Relaxed structures from a DFT study of these cases:
- an O vacancy with added Cl near the interface of amorphous SiO2 on amorphous InGaZnO4
- an O vacancy near the interface of amorphous SiO2 on amorphous InGaZnO4

They can include metastable forms and reference structures, such as a clean host or a free molecule. Learned potentials proposed many of the starting structures, and made any amorphous part.

A periodic cell (ClGa20In20O149Si35Zn20, charge -1), relaxed in r2SCAN:
245
Lattice="11 0 0 0 11 0 0 0 26.3236" pbc="T T T"
O 7.599 9.845 0.117
Si 9.289 10.013 0.07
O 6.882 1.736 0.319
O 9.735 0.483 0.391
O 1.534 7.578 0.443
In 4.45 5.337 0.519
Zn 8.896 2.102 0.614
Zn 0.399 5.872 0.587
Ga 6.282 0.069 0.71
O 2.14 2.703 0.921
O 2.112 10.47 0.885
O 9.441 5.984 1.059
O 10.054 9.043 1.164
Cl 6.396 7.458 1.517
Ga 1.008 8.88 1.829
In 8.929 7.578 2.143
In 1.902 1.113 2.242
O 8.969 3.244 2.183
Zn 2.724 4.077 2.269
O 0.876 4.884 2.317
O 6.048 10.784 2.491
Zn 4.612 9.394 2.747
O 4.202 5.386 2.834
Ga 10.569 3.68 2.923
O 2.68 8.501 2.862
O 5.973 2.895 3.175
O 10.899 7.577 3.18
O 0.728 10.327 3.169
O 0.387 2.096 3.351
O 3.51 10.974 3.363
Zn 7.818 2.507 3.505
O 3.084 2.593 3.561
Zn 3.645 7.013 3.741
Ga 5.55 4.587 3.788
O 8.18 8.595 3.813
Zn 7.38 10.329 3.879
In 5.013 1.267 4.022
Zn 0.704 5.984 4.033
O 7.018 5.671 4.071
Ga 2.234 9.892 4.177
O 8.553 0.849 4.263
O 5.092 8.268 4.342
O 10.266 4.565 4.592
In 10.639 0.663 4.681
Zn 6.8 7.445 4.947
O 2.38 6.198 4.996
In 9.951 8.265 4.956
Ga 2.557 2.245 5.278
O 6.148 10.943 5.298
O 1.737 0.61 5.446
O 4.77 4.587 5.497
In 8.325 4.969 5.545
O 7.267 3.131 5.616
O 2.615 9.061 5.738
O 10.619 9.927 5.878
O 4.265 1.91 5.984
O 8.605 7.005 6.013
Zn 5.016 9.363 6
O 0.198 7.031 6.172
Ga 3.171 5.024 6.297
In 7.907 1.232 6.38
O 10.102 1.884 6.357
O 1.865 3.605 6.372
Zn 10.849 3.68 6.351
Ga 1.921 7.548 6.537
Ga 5.622 3.487 6.756
O 6.197 7.951 6.978
In 1.954 10.511 7.278
O 9.464 4.781 7.388
O 3.061 6.42 7.477
O 8.138 10.492 7.499
Ga 9.99 6.66 7.569
O 4.232 10.151 7.609
Ga 4.499 0.968 7.711
O 6.136 1.815 7.663
O 6.622 4.908 7.661
Zn 10.009 9.886 7.737
Ga 7.515 8.806 7.928
O 4.028 3.921 7.958
O 2.736 1.279 8.248
O 1.58 8.635 8.215
Zn 5.614 6.582 8.338
Zn 10.365 1.695 8.378
O 9.226 8.162 8.395
O 0.318 0.028 8.543
O 8.49 2.215 8.495
Ga 2.399 3.065 8.467
Ga 7.958 4.018 8.652
O 0.566 3.255 8.811
O 0.358 6.179 8.823
Ga 6.826 1.45 9.435
In 2.282 6.97 9.421
O 4.357 7.618 9.51
O 6.829 9.073 9.637
O 5.026 0.704 9.729
Ga 10.764 4.685 9.673
In 4.754 9.602 9.752
Zn 4.844 4.103 9.869
O 6.626 3.286 9.958
O 8.935 4.887 9.986
Zn 0.919 9.642 9.999
O 3.133 3.042 10.276
O 6.26 6.059 10.445
O 3.45 5.567 10.602
O 2.835 10.106 10.751
O 7.671 0.674 10.877
In 8.356 9.601 10.923
O 10.307 10.292 10.903
In 3.118 1.119 10.951
O 1.373 8.005 11.108
O 0.524 4.973 11.341
Ga 7.903 5.831 11.251
Ga 4.767 6.726 11.314
O 9.759 2.497 11.435
Zn 2.345 4.264 11.539
O 8.943 7.291 11.681
Ga 10.561 0.876 11.838
In 7.734 2.64 11.83
O 1.257 1.585 11.97
O 4.759 8.494 12.032
O 5.699 2.49 12.351
In 0.127 6.904 12.351
Zn 10.568 3.824 12.608
O 7.597 4.623 12.613
In 2.687 8.934 12.71
O 7.584 9.471 12.864
O 3.586 1.081 13.039
O 4.557 5.704 13.07
O 9.922 0.058 13.442
O 2.175 6.86 13.385
Si 5.087 1.507 13.521
O 2.442 4.155 13.471
Ga 5.752 9.182 13.509
O 10.219 5.492 13.637
Zn 8.511 7.885 13.564
O 5.92 0.116 13.653
O 10.408 8.389 13.713
Zn 7.903 0.193 13.779
O 1.372 10.167 13.759
In 5.922 4.189 13.881
Si 3.102 5.617 13.88
In 1.894 2.005 13.991
O 8.208 2.098 14.027
O 10.856 2.693 14.148
Si 10.841 9.886 14.153
O 6.604 7.696 14.348
O 4.058 9.215 14.475
O 5.061 2.498 14.77
Si 9.463 2.555 14.977
Si 9.751 5.454 15.18
O 8.636 6.644 15.39
O 9.089 4.031 15.547
O 6.36 5.248 15.524
O 3.415 5.659 15.466
Si 6.977 6.692 15.579
O 10.415 10.034 15.728
O 2.065 1.986 15.98
Si 4.034 9.66 16.047
O 0.032 5.71 16.113
O 9.732 1.563 16.221
O 5.388 10.518 16.254
O 7.916 10.763 16.36
O 2.751 10.508 16.512
Si 9.516 0.018 16.635
O 4.386 3.705 16.972
Si 3.583 5.079 16.969
O 6.618 7.384 16.988
O 4.165 8.387 17.017
Si 6.534 0.153 17.169
Si 2.462 0.989 17.153
O 6.312 1.747 17.309
O 2.089 4.881 17.58
Si 0.602 5.51 17.6
Si 5.221 7.459 17.808
Si 4.983 2.521 17.864
O 4.437 6.061 17.939
O 3.794 1.425 17.997
O 1.27 0.884 18.249
O 0.667 7.003 18.232
O 9.879 10.793 18.182
O 10.606 4.57 18.466
O 6.566 10.497 18.645
Si 10.897 0.709 19.064
O 5.705 8.055 19.233
O 10.097 2.099 19.303
O 5.457 3.17 19.277
O 2.691 8.173 19.531
Si 1.284 7.379 19.664
Si 10.431 3.608 19.756
Si 5.944 9.561 19.799
O 4.452 10.031 20.255
O 3.263 3.937 20.444
O 1.549 6.008 20.464
O 0.27 8.349 20.464
O 0.193 10.995 20.475
O 0.803 3.491 20.583
Si 4.862 3.919 20.568
O 5.302 5.474 20.737
O 9.325 4.233 20.769
Si 3.41 8.918 20.789
Si 1.908 4.547 21.039
O 6.875 9.565 21.102
Si 0.648 9.693 21.306
O 2.243 9.676 21.608
O 4.146 7.774 21.675
O 5.308 3.115 21.883
Si 5.069 6.482 21.985
Si 9.016 3.928 22.337
O 6.221 0.74 22.394
O 7.895 2.778 22.355
O 6.54 6.957 22.414
O 1.964 4.707 22.633
Si 6.852 10.265 22.581
Si 6.401 2.296 22.726
O 10.904 9.654 22.716
O 8.969 7.862 22.935
O 8.415 10.452 22.991
O 10.351 3.513 23.125
O 8.426 5.251 23.118
O 4.369 5.667 23.209
Si 7.854 6.762 23.3
Si 9.498 9.333 23.402
O 6.063 9.426 23.683
Si 2.906 5.25 23.811
O 6.146 2.586 24.276
O 2.275 6.613 24.443
Si 10.765 3.624 24.717
O 3.093 4.051 24.875
O 7.463 6.854 24.892
O 1.028 2.684 25.005
O 2.672 9.277 24.998
O 9.727 9.353 24.985
O 2.875 0.996 25.176
O 10.91 5.166 25.199
In 6.027 8.463 25.449
O 9.304 3.258 25.457
Si 2.655 7.741 25.544
Si 2.636 2.594 25.655
Si 5.92 2.826 25.848
In 8.401 5.124 25.861
O 4.231 7.447 25.936
Si 3.101 10.577 25.897
O 6.462 4.332 26.238
O 4.405 2.588 26.286
O 4.723 10.307 26.316

A periodic cell (ClGa20In20O149Si35Zn20, charge +1), relaxed in r2SCAN:
245
Lattice="11 0 0 0 11 0 0 0 26.3236" pbc="T T T"
O 7.647 9.849 0.127
Si 9.346 10.02 0.055
O 6.871 1.793 0.341
O 9.752 0.503 0.371
O 4.683 3.398 0.459
O 1.592 7.486 0.489
Zn 8.927 2.127 0.649
In 5.032 5.459 0.61
Zn 0.455 5.789 0.569
Ga 6.372 0.09 0.737
O 2.12 2.621 0.827
O 2.163 10.457 0.843
O 9.535 6.023 0.963
O 10.13 9.049 1.134
Cl 6.455 7.452 1.503
Ga 1.045 8.8 1.88
In 9.044 7.564 2.116
In 1.92 1.043 2.242
O 8.997 3.238 2.208
Zn 2.75 3.95 2.244
O 0.949 4.811 2.267
O 6.109 10.753 2.492
O 4.246 5.321 2.57
O 2.742 8.47 2.839
Zn 4.672 9.38 2.805
Ga 10.616 3.633 2.928
O 6.003 2.833 3.143
O 0.782 10.281 3.149
O 10.971 7.539 3.156
O 0.409 2.032 3.316
O 3.551 10.943 3.334
O 3.108 2.535 3.519
Zn 7.857 2.478 3.542
Ga 5.555 4.513 3.737
Zn 3.671 6.965 3.718
O 8.237 8.563 3.74
Zn 7.427 10.286 3.919
In 5.066 1.211 4.033
O 7.005 5.615 3.995
Zn 0.72 5.928 4.063
Ga 2.278 9.877 4.189
O 8.586 0.81 4.284
O 5.136 8.165 4.301
O 10.303 4.53 4.564
In 10.675 0.628 4.698
O 2.445 6.104 4.904
Zn 6.841 7.39 4.939
In 9.978 8.237 4.943
Ga 2.601 2.212 5.268
O 6.13 10.838 5.277
O 1.798 0.561 5.407
O 4.765 4.548 5.41
In 8.33 4.927 5.504
O 7.292 3.085 5.566
O 2.701 9.002 5.712
O 10.73 9.865 5.849
O 4.318 1.899 5.949
O 8.617 6.96 5.91
Zn 5.016 9.28 6.015
O 0.237 6.956 6.103
O 1.883 3.579 6.315
Ga 3.191 4.993 6.286
In 7.975 1.234 6.423
O 10.153 1.851 6.356
Zn 10.88 3.653 6.383
Ga 1.927 7.541 6.539
Ga 5.626 3.459 6.719
O 6.231 7.913 6.966
O 9.473 4.757 7.33
In 2.002 10.479 7.277
O 3.065 6.402 7.437
O 8.229 10.422 7.381
Ga 10.039 6.599 7.542
O 6.165 1.787 7.642
O 6.646 4.875 7.591
O 4.244 10.124 7.612
Ga 4.53 0.937 7.714
Zn 10.082 9.817 7.722
O 4.039 3.913 7.902
Ga 7.546 8.795 7.908
O 2.756 1.283 8.162
O 1.562 8.6 8.163
O 9.254 8.1 8.311
Zn 10.39 1.656 8.407
Zn 5.665 6.578 8.37
O 8.512 2.199 8.475
Ga 2.413 3.049 8.452
O 0.357 10.998 8.524
Ga 7.963 4.004 8.633
O 0.573 3.247 8.764
O 0.4 6.124 8.779
Ga 6.811 1.46 9.45
In 2.295 6.964 9.41
O 4.357 7.621 9.494
O 6.865 9.109 9.603
O 5.021 0.706 9.712
Ga 10.779 4.662 9.68
In 4.774 9.595 9.789
O 6.628 3.298 9.928
Zn 4.843 4.099 9.864
O 8.945 4.913 9.931
Zn 0.928 9.663 10.034
O 3.135 3.032 10.242
O 6.269 6.079 10.403
O 3.473 5.55 10.576
O 2.839 10.116 10.746
O 7.665 0.688 10.874
O 10.297 10.337 10.868
In 3.127 1.125 10.985
In 8.357 9.619 10.955
O 1.376 8.004 11.083
Ga 7.915 5.842 11.221
O 0.531 4.978 11.335
Ga 4.773 6.722 11.315
O 9.757 2.529 11.411
Zn 2.355 4.26 11.527
O 8.938 7.308 11.662
Ga 10.556 0.907 11.837
In 7.732 2.643 11.848
O 1.257 1.612 11.957
O 4.768 8.504 12.018
O 5.686 2.504 12.335
In 0.13 6.914 12.351
Zn 10.559 3.846 12.614
O 7.59 4.641 12.582
In 2.688 8.934 12.728
O 7.58 9.475 12.878
O 3.583 1.102 13.056
O 4.558 5.72 13.062
O 9.906 0.068 13.418
O 2.177 6.867 13.376
Si 5.09 1.528 13.524
O 2.445 4.165 13.453
Ga 5.746 9.191 13.523
O 5.914 0.128 13.637
O 10.212 5.511 13.636
Zn 8.502 7.878 13.568
O 10.398 8.4 13.688
O 1.356 10.179 13.736
Zn 7.891 0.195 13.812
In 5.934 4.213 13.889
Si 3.103 5.623 13.881
In 1.884 2.03 13.988
O 8.198 2.108 14.017
O 10.841 2.696 14.137
Si 10.826 9.898 14.136
O 6.591 7.712 14.365
O 4.05 9.207 14.484
O 5.085 2.522 14.772
Si 9.451 2.564 14.974
Si 9.738 5.469 15.182
O 8.623 6.66 15.389
O 9.076 4.042 15.536
O 6.349 5.268 15.538
O 3.408 5.644 15.468
Si 6.965 6.713 15.6
O 10.379 10.039 15.706
O 2.084 2.026 15.967
O 0.013 5.72 16.124
Si 4.018 9.682 16.054
O 9.712 1.565 16.213
O 5.358 10.569 16.231
O 7.885 10.775 16.371
O 2.717 10.522 16.487
Si 9.49 0.02 16.628
O 4.378 3.72 17.029
Si 3.565 5.09 16.986
O 6.608 7.402 17.013
Si 2.442 1.005 17.131
O 4.173 8.444 17.067
Si 6.5 0.167 17.178
O 6.295 1.76 17.354
O 2.066 4.901 17.594
Si 0.572 5.516 17.613
Si 5.213 7.479 17.838
Si 4.952 2.511 17.902
O 4.412 6.09 17.947
O 3.768 1.409 18
O 1.229 0.933 18.204
O 9.864 10.787 18.172
O 0.623 6.999 18.267
O 10.564 4.581 18.481
O 6.487 10.485 18.645
Si 10.874 0.73 19.033
O 10.037 2.098 19.285
O 5.696 8.042 19.287
O 5.378 3.101 19.363
O 2.65 8.132 19.592
Si 10.327 3.608 19.748
Si 1.215 7.384 19.703
Si 5.905 9.565 19.828
O 4.415 9.981 20.34
O 0.224 0.041 20.446
O 3.123 3.947 20.379
O 0.211 8.391 20.475
Si 4.71 3.857 20.604
O 1.422 6.033 20.563
O 0.651 3.521 20.655
O 9.146 4.187 20.73
O 5.202 5.393 20.814
Si 3.365 8.869 20.852
Si 1.799 4.55 21.048
O 6.851 9.678 21.129
Si 0.62 9.736 21.292
O 2.2 9.649 21.663
O 4.054 7.7 21.764
O 5.01 3.053 21.975
Si 4.996 6.419 22.04
Si 8.86 3.97 22.304
O 6.484 6.917 22.397
O 7.602 2.997 22.498
O 6.123 0.797 22.574
Si 6.787 10.33 22.622
O 1.95 4.637 22.655
O 10.841 9.776 22.69
O 8.904 7.978 22.849
Si 6.158 2.369 22.864
O 10.194 3.438 23.041
O 8.508 5.369 23.142
O 8.333 10.541 23.089
Si 7.825 6.862 23.244
O 4.365 5.588 23.32
Si 9.454 9.422 23.382
O 5.995 9.398 23.661
Si 2.888 5.125 23.849
O 5.832 2.662 24.425
O 2.28 6.474 24.55
Si 10.614 3.471 24.61
O 0.812 2.418 24.869
O 2.954 3.879 24.908
O 7.487 6.967 24.852
O 9.739 9.351 24.963
O 2.853 9.158 25.07
O 3.054 1.034 25.246
O 10.919 4.981 25.17
O 9.195 3.185 25.389
In 6.075 8.519 25.446
Si 2.299 2.489 25.536
In 8.661 5.257 25.622
Si 2.711 7.619 25.606
Si 3.198 10.535 25.914
Si 6.031 3.027 25.977
O 4.287 7.213 26.017
O 6.787 4.498 26.151
O 4.82 10.286 26.314

A periodic cell (ClGa20In20O149Si35Zn20, net moment 1 μB), relaxed in r2SCAN:
245
Lattice="11 0 0 0 11 0 0 0 26.3236" pbc="T T T"
O 7.642 9.85 0.132
Si 9.333 10.013 0.059
O 9.795 0.489 0.334
O 6.959 1.753 0.342
O 4.636 3.09 0.42
In 4.716 5.296 0.494
O 1.544 7.572 0.464
Zn 8.97 2.106 0.633
Zn 0.431 5.857 0.575
Ga 6.359 0.085 0.736
O 2.053 2.701 0.867
O 2.172 10.529 0.868
O 9.51 6.02 1.031
O 10.083 9.052 1.17
Cl 6.421 7.438 1.508
Ga 0.992 8.813 1.898
In 8.956 7.579 2.139
O 9.01 3.233 2.193
In 1.924 1.087 2.256
Zn 2.708 4.005 2.291
O 0.915 4.87 2.301
O 6.093 10.76 2.499
O 4.234 5.308 2.633
Zn 4.658 9.375 2.782
Ga 10.606 3.664 2.935
O 2.703 8.476 2.85
O 6.015 2.851 3.169
O 10.928 7.565 3.175
O 0.763 10.305 3.165
O 0.415 2.072 3.35
O 3.549 10.945 3.36
Zn 7.862 2.484 3.522
O 3.105 2.551 3.534
Ga 5.566 4.542 3.738
Zn 3.666 6.96 3.684
O 8.204 8.574 3.802
Zn 7.411 10.306 3.912
In 5.058 1.228 4.027
O 7.017 5.64 4.033
Zn 0.708 5.966 4.068
Ga 2.27 9.876 4.183
O 8.584 0.823 4.28
O 5.108 8.191 4.319
O 10.291 4.548 4.586
In 10.671 0.643 4.7
O 2.433 6.147 4.934
Zn 6.821 7.408 4.952
In 9.966 8.254 4.962
Ga 2.591 2.224 5.274
O 6.145 10.88 5.299
O 1.781 0.582 5.427
O 4.773 4.562 5.43
In 8.331 4.942 5.528
O 7.29 3.101 5.598
O 2.672 9.031 5.729
O 10.695 9.891 5.876
O 4.306 1.905 5.962
O 8.624 6.973 5.973
Zn 5.012 9.307 6.004
O 0.232 6.983 6.13
O 1.884 3.591 6.336
Ga 3.193 5.007 6.284
In 7.95 1.229 6.409
O 10.138 1.863 6.365
Zn 10.873 3.663 6.373
Ga 1.936 7.543 6.535
Ga 5.63 3.469 6.725
O 6.221 7.926 6.972
In 1.985 10.491 7.279
O 9.475 4.761 7.363
O 8.198 10.451 7.443
O 3.068 6.406 7.454
O 6.638 4.887 7.624
Ga 10.021 6.623 7.551
O 4.246 10.132 7.614
Ga 4.524 0.947 7.709
O 6.158 1.798 7.656
Zn 10.059 9.846 7.742
O 4.042 3.917 7.922
Ga 7.539 8.796 7.917
O 2.756 1.281 8.197
O 1.578 8.612 8.188
Zn 10.385 1.672 8.399
Zn 5.651 6.576 8.361
O 9.249 8.125 8.355
O 0.35 0.011 8.542
O 8.507 2.201 8.491
Ga 2.415 3.056 8.456
Ga 7.966 4.007 8.642
O 0.578 3.25 8.785
O 0.386 6.148 8.8
Ga 6.822 1.454 9.447
In 2.295 6.963 9.415
O 4.362 7.616 9.505
O 6.852 9.088 9.618
O 5.028 0.703 9.725
Ga 10.777 4.672 9.677
In 4.769 9.596 9.771
O 6.632 3.291 9.947
Zn 4.848 4.1 9.861
O 8.945 4.895 9.961
Zn 0.935 9.649 10.022
O 3.14 3.034 10.256
O 6.271 6.07 10.425
O 3.469 5.555 10.59
O 2.845 10.109 10.756
O 7.672 0.679 10.881
In 8.361 9.605 10.939
O 10.307 10.309 10.888
In 3.135 1.121 10.975
O 1.384 8 11.1
Ga 7.915 5.834 11.237
O 0.533 4.973 11.34
Ga 4.774 6.721 11.32
O 9.764 2.51 11.426
Zn 2.356 4.258 11.533
O 8.946 7.297 11.676
Ga 10.565 0.887 11.838
In 7.738 2.643 11.841
O 1.264 1.594 11.966
O 4.766 8.493 12.036
O 5.7 2.496 12.352
In 0.134 6.906 12.355
Zn 10.569 3.832 12.614
O 7.599 4.633 12.602
In 2.692 8.929 12.729
O 7.583 9.468 12.869
O 3.592 1.093 13.056
O 4.562 5.709 13.073
O 9.919 0.06 13.43
O 2.181 6.859 13.391
Si 5.096 1.518 13.534
O 2.448 4.156 13.463
Ga 5.752 9.185 13.525
O 10.223 5.499 13.643
Zn 8.509 7.879 13.57
O 5.923 0.12 13.652
O 10.406 8.391 13.704
Zn 7.902 0.195 13.78
O 1.367 10.167 13.758
In 5.937 4.202 13.894
Si 3.108 5.614 13.888
In 1.893 2.015 13.992
O 8.209 2.101 14.024
O 10.853 2.691 14.147
Si 10.834 9.888 14.149
O 6.607 7.711 14.375
O 4.06 9.208 14.494
O 5.084 2.511 14.783
Si 9.462 2.555 14.979
Si 9.75 5.458 15.187
O 8.636 6.648 15.398
O 9.088 4.032 15.545
O 6.356 5.262 15.54
O 3.416 5.636 15.476
Si 6.979 6.704 15.605
O 10.384 10.03 15.719
O 2.086 2.005 15.975
O 0.029 5.71 16.126
Si 4.031 9.675 16.063
O 9.724 1.558 16.22
O 5.366 10.567 16.252
O 7.893 10.774 16.388
O 2.73 10.509 16.508
Si 9.497 0.015 16.638
O 4.387 3.711 17.034
Si 3.578 5.083 16.993
O 6.624 7.388 17.02
Si 2.451 0.993 17.146
O 4.189 8.428 17.063
Si 6.511 0.164 17.195
O 6.301 1.757 17.377
O 2.08 4.896 17.604
Si 0.586 5.511 17.617
Si 5.228 7.469 17.842
Si 4.957 2.51 17.921
O 3.773 1.408 18.014
O 4.427 6.08 17.953
O 1.242 0.914 18.224
O 9.872 10.785 18.182
O 0.633 6.997 18.265
O 10.58 4.574 18.48
O 6.511 10.478 18.659
Si 10.882 0.723 19.048
O 10.058 2.099 19.288
O 5.706 8.037 19.287
O 5.376 3.113 19.377
O 2.655 8.144 19.577
Si 1.226 7.387 19.701
Si 10.348 3.609 19.755
Si 5.921 9.556 19.838
O 4.427 9.988 20.322
O 3.144 3.958 20.439
O 0.21 0.037 20.466
O 0.219 8.391 20.469
Si 4.735 3.869 20.636
O 1.441 6.037 20.558
O 0.676 3.525 20.657
O 9.169 4.192 20.723
O 5.23 5.406 20.828
Si 3.371 8.883 20.838
Si 1.808 4.562 21.08
O 6.861 9.638 21.138
Si 0.622 9.729 21.304
O 2.208 9.662 21.646
O 4.062 7.717 21.743
O 5.062 3.06 21.992
Si 5.003 6.441 22.049
Si 8.872 3.969 22.3
O 6.475 6.95 22.429
O 6.144 0.772 22.522
O 7.659 2.934 22.453
Si 6.809 10.308 22.628
O 1.924 4.676 22.687
O 10.857 9.74 22.706
Si 6.211 2.336 22.852
O 8.912 7.952 22.862
O 10.214 3.486 23.052
O 8.457 5.347 23.105
O 8.361 10.523 23.075
O 4.338 5.624 23.312
Si 7.826 6.842 23.266
Si 9.464 9.392 23.397
O 6.027 9.404 23.689
Si 2.856 5.219 23.869
O 5.924 2.603 24.414
O 2.252 6.594 24.508
Si 10.617 3.562 24.628
O 0.834 2.534 24.886
O 7.496 6.94 24.872
O 2.953 4.001 24.964
O 2.762 9.286 25.045
O 9.736 9.321 24.977
O 10.88 5.074 25.181
O 3.019 1.117 25.251
O 9.202 3.229 25.404
In 6.038 8.488 25.47
Si 2.313 2.581 25.585
Si 2.676 7.739 25.583
In 8.555 5.238 25.745
Si 3.177 10.623 25.917
Si 6.036 2.937 25.988
O 4.244 7.374 25.985
O 6.678 4.448 26.208
O 4.796 10.354 26.3

A periodic cell (ClGa20In20O149Si35Zn20, charge +1), relaxed in HSE06:
245
Lattice="11 0 0 0 11 0 0 0 26.3236" pbc="T T T"
Si 9.329 10.034 0.036
O 7.631 9.86 0.117
O 9.718 0.517 0.341
O 6.827 1.811 0.343
O 4.667 3.457 0.442
O 1.601 7.49 0.501
Zn 8.894 2.141 0.624
In 5.058 5.492 0.642
Zn 0.441 5.798 0.564
Ga 6.347 0.098 0.722
O 2.126 2.588 0.808
O 2.172 10.451 0.843
O 9.521 6.054 0.95
O 10.13 9.077 1.113
Cl 6.466 7.472 1.495
Ga 1.062 8.817 1.875
In 9.059 7.603 2.091
In 1.917 1.036 2.243
O 8.999 3.224 2.206
Zn 2.756 3.931 2.219
O 0.943 4.793 2.251
O 6.094 10.756 2.475
O 4.247 5.32 2.579
Zn 4.666 9.388 2.828
Ga 10.615 3.619 2.92
O 2.737 8.479 2.853
O 10.963 7.548 3.144
O 0.785 10.286 3.138
O 5.98 2.824 3.175
O 0.394 2.014 3.302
O 3.537 10.947 3.349
O 3.081 2.527 3.516
Zn 7.842 2.487 3.537
Zn 3.656 6.967 3.73
O 8.242 8.579 3.71
Ga 5.535 4.504 3.758
Zn 7.423 10.305 3.905
In 5.05 1.203 4.043
O 6.986 5.596 3.999
Zn 0.718 5.928 4.035
Ga 2.261 9.883 4.199
O 8.571 0.83 4.303
O 5.129 8.158 4.309
O 10.301 4.527 4.548
In 10.66 0.639 4.695
O 2.425 6.11 4.913
Zn 6.839 7.386 4.913
In 9.964 8.228 4.923
Ga 2.588 2.205 5.268
O 6.109 10.829 5.256
O 1.775 0.558 5.413
O 4.743 4.549 5.427
In 8.344 4.936 5.479
O 7.292 3.114 5.585
O 2.67 9.009 5.721
O 10.685 9.87 5.806
O 4.302 1.895 5.94
O 8.6 6.961 5.866
Zn 5.023 9.282 6.023
O 0.217 6.979 6.108
O 1.871 3.577 6.299
Ga 3.164 4.991 6.291
In 7.981 1.272 6.43
O 10.147 1.861 6.354
Zn 10.872 3.665 6.382
Ga 1.907 7.547 6.548
Ga 5.62 3.482 6.731
O 6.239 7.937 6.989
O 9.46 4.785 7.317
In 1.996 10.483 7.284
O 3.018 6.392 7.447
O 8.215 10.465 7.389
Ga 10.033 6.613 7.543
O 6.147 1.805 7.636
O 6.619 4.883 7.624
O 4.233 10.139 7.611
Ga 4.514 0.951 7.699
Zn 10.07 9.834 7.68
O 4.012 3.903 7.907
Ga 7.541 8.84 7.915
O 2.741 1.286 8.139
O 1.567 8.612 8.173
O 9.239 8.119 8.273
Zn 10.383 1.666 8.408
Zn 5.695 6.61 8.399
O 8.497 2.222 8.468
Ga 2.4 3.038 8.465
O 0.341 10.994 8.514
Ga 7.949 4.017 8.634
O 0.565 3.265 8.762
O 0.385 6.149 8.792
Ga 6.78 1.489 9.444
In 2.292 6.978 9.415
O 4.348 7.64 9.507
O 6.858 9.152 9.608
O 5.002 0.717 9.703
Ga 10.776 4.681 9.681
Zn 4.818 4.088 9.85
In 4.754 9.613 9.768
O 6.613 3.314 9.934
O 8.943 4.905 9.931
Zn 0.915 9.667 10.048
O 3.112 3.016 10.254
O 6.288 6.129 10.416
O 3.485 5.557 10.568
O 2.844 10.128 10.763
O 7.649 0.725 10.854
O 10.282 10.36 10.882
In 3.133 1.127 11.028
In 8.332 9.693 10.954
O 1.376 8 11.095
Ga 7.924 5.842 11.224
O 0.526 4.98 11.337
Ga 4.776 6.732 11.317
O 9.761 2.512 11.446
Zn 2.356 4.282 11.525
O 8.96 7.284 11.68
Ga 10.57 0.903 11.886
In 7.739 2.642 11.852
O 1.27 1.595 12.003
O 4.753 8.497 12.045
O 5.708 2.498 12.344
In 0.121 6.916 12.359
Zn 10.561 3.845 12.626
O 7.586 4.632 12.572
In 2.69 8.915 12.742
O 7.572 9.489 12.862
O 3.599 1.139 13.082
O 4.562 5.715 13.063
O 9.918 0.047 13.448
O 2.187 6.86 13.377
Si 5.114 1.541 13.54
O 2.457 4.171 13.453
Ga 5.745 9.196 13.531
Zn 8.501 7.89 13.555
O 5.92 0.134 13.659
O 10.225 5.505 13.651
O 10.396 8.387 13.709
O 1.36 10.133 13.754
Zn 7.897 0.189 13.855
In 5.95 4.229 13.887
Si 3.114 5.624 13.885
In 1.905 2.07 14.01
O 8.226 2.101 14.021
O 10.857 2.695 14.153
Si 10.833 9.875 14.162
O 6.625 7.745 14.392
O 4.062 9.216 14.501
O 5.127 2.545 14.775
Si 9.468 2.558 14.983
Si 9.747 5.462 15.193
O 8.638 6.65 15.402
O 9.09 4.033 15.544
O 6.354 5.293 15.522
O 3.413 5.641 15.47
Si 6.988 6.724 15.611
O 10.376 10.024 15.728
O 2.096 2.003 15.978
O 0.021 5.714 16.132
Si 4.035 9.684 16.068
O 9.726 1.555 16.217
O 5.367 10.58 16.25
O 7.89 10.789 16.395
O 2.734 10.511 16.516
Si 9.498 0.017 16.645
O 4.372 3.722 17.039
Si 3.573 5.099 16.991
O 6.635 7.394 17.03
Si 2.451 0.994 17.149
O 4.204 8.442 17.069
Si 6.503 0.178 17.198
O 6.292 1.768 17.376
O 2.075 4.93 17.601
Si 0.576 5.524 17.621
Si 5.237 7.478 17.843
Si 4.946 2.517 17.914
O 4.431 6.094 17.942
O 3.769 1.413 18.015
O 1.238 0.923 18.217
O 9.873 10.79 18.187
O 0.605 7.007 18.27
O 10.576 4.58 18.484
O 6.486 10.493 18.66
Si 10.884 0.73 19.044
O 10.051 2.1 19.287
O 5.71 8.048 19.29
O 5.362 3.109 19.373
O 2.635 8.13 19.594
Si 10.33 3.61 19.748
Si 1.198 7.391 19.704
Si 5.901 9.569 19.834
O 4.407 9.969 20.338
O 3.116 3.969 20.405
O 0.23 0.047 20.459
O 0.203 8.402 20.473
Si 4.7 3.858 20.617
O 1.397 6.039 20.558
O 0.648 3.527 20.662
O 9.143 4.186 20.718
O 5.21 5.385 20.827
Si 3.357 8.861 20.85
Si 1.784 4.565 21.056
O 6.84 9.698 21.133
Si 0.621 9.738 21.296
O 2.199 9.642 21.664
O 4.043 7.689 21.756
O 4.998 3.04 21.976
Si 4.983 6.412 22.045
Si 8.848 3.978 22.29
O 6.462 6.92 22.416
O 7.588 3.011 22.477
O 6.126 0.807 22.608
Si 6.791 10.343 22.625
O 1.917 4.67 22.659
O 10.842 9.768 22.692
O 8.889 7.986 22.837
Si 6.154 2.381 22.869
O 10.173 3.441 23.034
O 8.5 5.379 23.117
O 8.342 10.552 23.067
Si 7.818 6.865 23.233
O 4.341 5.58 23.314
Si 9.447 9.424 23.369
O 6.018 9.403 23.664
Si 2.875 5.107 23.853
O 5.838 2.705 24.423
Si 10.586 3.479 24.602
O 2.289 6.44 24.597
O 7.491 6.968 24.843
O 0.767 2.416 24.878
O 2.93 3.832 24.869
O 9.713 9.353 24.95
O 2.842 9.142 25.069
O 3.012 1.008 25.214
O 10.892 4.983 25.166
O 9.165 3.21 25.374
In 6.082 8.524 25.437
Si 2.266 2.462 25.515
In 8.652 5.273 25.623
Si 2.72 7.61 25.621
Si 3.185 10.525 25.9
Si 6.015 3.06 25.976
O 4.298 7.222 26.026
O 6.789 4.517 26.171
O 4.809 10.294 26.285
